Relaxed crystal structures

Mg14SnBi (P-6m2), relaxed in r2SCAN:
{"group": "P-6m2", "cell": {"a": 6.374, "c": 10.435}, "sites": [["Mg", "2g", 0, 0, 0.2506], ["Mg", "3j", 0.8344, 0.1656, 0], ["Mg", "3k", 0.8337, 0.1663, 0.5], ["Mg", "6n", 0.503, 0.497, 0.2459], ["Sn", "1c", "1/3", "2/3", 0], ["Bi", "1d", "1/3", "2/3", 0.5]]}

Mg5Au4Bi (P4/mmm), relaxed in r2SCAN:
{"group": "P4/mmm", "cell": {"a": 3.32, "c": 17.554}, "sites": [["Mg", "1a", 0, 0, 0], ["Mg", "2g", 0, 0, 0.1818], ["Mg", "2g", 0, 0, 0.3618], ["Au", "2h", 0.5, 0.5, 0.0912], ["Au", "2h", 0.5, 0.5, 0.2737], ["Bi", "1d", 0.5, 0.5, 0.5]]}

Mg5Ag4Bi (P4/mmm), relaxed in r2SCAN:
{"group": "P4/mmm", "cell": {"a": 3.363, "c": 17.488}, "sites": [["Mg", "1a", 0, 0, 0], ["Mg", "2g", 0, 0, 0.1838], ["Mg", "2g", 0, 0, 0.3666], ["Ag", "2h", 0.5, 0.5, 0.0922], ["Ag", "2h", 0.5, 0.5, 0.2751], ["Bi", "1d", 0.5, 0.5, 0.5]]}

NdMg5Bi4 (P-3m1), relaxed in r2SCAN:
{"group": "P-3m1", "cell": {"a": 4.727, "c": 15.052}, "sites": [["Nd", "1a", 0, 0, 0], ["Mg", "1b", 0, 0, 0.5], ["Mg", "2d", "1/3", "2/3", 0.1919], ["Mg", "2d", "1/3", "2/3", 0.6748], ["Bi", "2d", "1/3", "2/3", 0.3899], ["Bi", "2d", "1/3", "2/3", 0.8741]]}

BaMg5Bi4 (P-3m1), relaxed in r2SCAN:
{"group": "P-3m1", "cell": {"a": 4.776, "c": 15.725}, "sites": [["Ba", "1a", 0, 0, 0], ["Mg", "1b", 0, 0, 0.5], ["Mg", "2d", "1/3", "2/3", 0.2049], ["Mg", "2d", "1/3", "2/3", 0.6699], ["Bi", "2d", "1/3", "2/3", 0.3957], ["Bi", "2d", "1/3", "2/3", 0.8575]]}

Mg5Au4Bi (P4/mmm), relaxed in PBEsol:
{"group": "P4/mmm", "cell": {"a": 3.308, "c": 17.431}, "sites": [["Mg", "1a", 0, 0, 0], ["Mg", "2g", 0, 0, 0.1821], ["Mg", "2g", 0, 0, 0.3628], ["Au", "2h", 0.5, 0.5, 0.0912], ["Au", "2h", 0.5, 0.5, 0.2739], ["Bi", "1d", 0.5, 0.5, 0.5]]}

DyMg5Bi4 (P-3m1), relaxed in r2SCAN:
{"group": "P-3m1", "cell": {"a": 4.716, "c": 14.808}, "sites": [["Dy", "1a", 0, 0, 0], ["Mg", "1b", 0, 0, 0.5], ["Mg", "2d", "1/3", "2/3", 0.1875], ["Mg", "2d", "1/3", "2/3", 0.6776], ["Bi", "2d", "1/3", "2/3", 0.3882], ["Bi", "2d", "1/3", "2/3", 0.8814]]}

RbMg4Bi3 (P4/mmm), relaxed in r2SCAN:
{"group": "P4/mmm", "cell": {"a": 4.794, "c": 11.43}, "sites": [["Rb", "1a", 0, 0, 0], ["Mg", "4i", 0, 0.5, 0.3358], ["Bi", "1b", 0, 0, 0.5], ["Bi", "2h", 0.5, 0.5, 0.1932]]}

Mg4NiBi (C2/c), relaxed in r2SCAN:
{"group": "C2/c", "cell": {"a": 8.035, "b": 12.973, "c": 5.299, "beta": 104.16}, "sites": [["Mg", "8f", 0.1073, 0.157, 0.0381], ["Mg", "8f", 0.2315, 0.4352, 0.3969], ["Ni", "4e", 0, 0.002, 0.25], ["Bi", "4e", 0, 0.6426, 0.25]]}

Mg14GaBi (P-6m2), relaxed in r2SCAN:
{"group": "P-6m2", "cell": {"a": 6.328, "c": 10.348}, "sites": [["Mg", "2g", 0, 0, 0.2506], ["Mg", "3j", 0.835, 0.165, 0], ["Mg", "3k", 0.8332, 0.1668, 0.5], ["Mg", "6n", 0.5006, 0.4994, 0.241], ["Ga", "1c", "1/3", "2/3", 0], ["Bi", "1d", "1/3", "2/3", 0.5]]}

Mg14ZnBi (P-6m2), relaxed in r2SCAN:
{"group": "P-6m2", "cell": {"a": 6.334, "c": 10.284}, "sites": [["Mg", "2g", 0, 0, 0.2494], ["Mg", "3j", 0.835, 0.165, 0], ["Mg", "3k", 0.8332, 0.1668, 0.5], ["Mg", "6n", 0.5001, 0.4999, 0.2392], ["Zn", "1c", "1/3", "2/3", 0], ["Bi", "1d", "1/3", "2/3", 0.5]]}

Mg14CdBi (P-6m2), relaxed in r2SCAN:
{"group": "P-6m2", "cell": {"a": 6.375, "c": 10.339}, "sites": [["Mg", "2g", 0, 0, 0.2496], ["Mg", "3j", 0.8344, 0.1656, 0], ["Mg", "3k", 0.8338, 0.1662, 0.5], ["Mg", "6n", 0.5021, 0.4979, 0.2435], ["Cd", "1c", "1/3", "2/3", 0], ["Bi", "1d", "1/3", "2/3", 0.5]]}
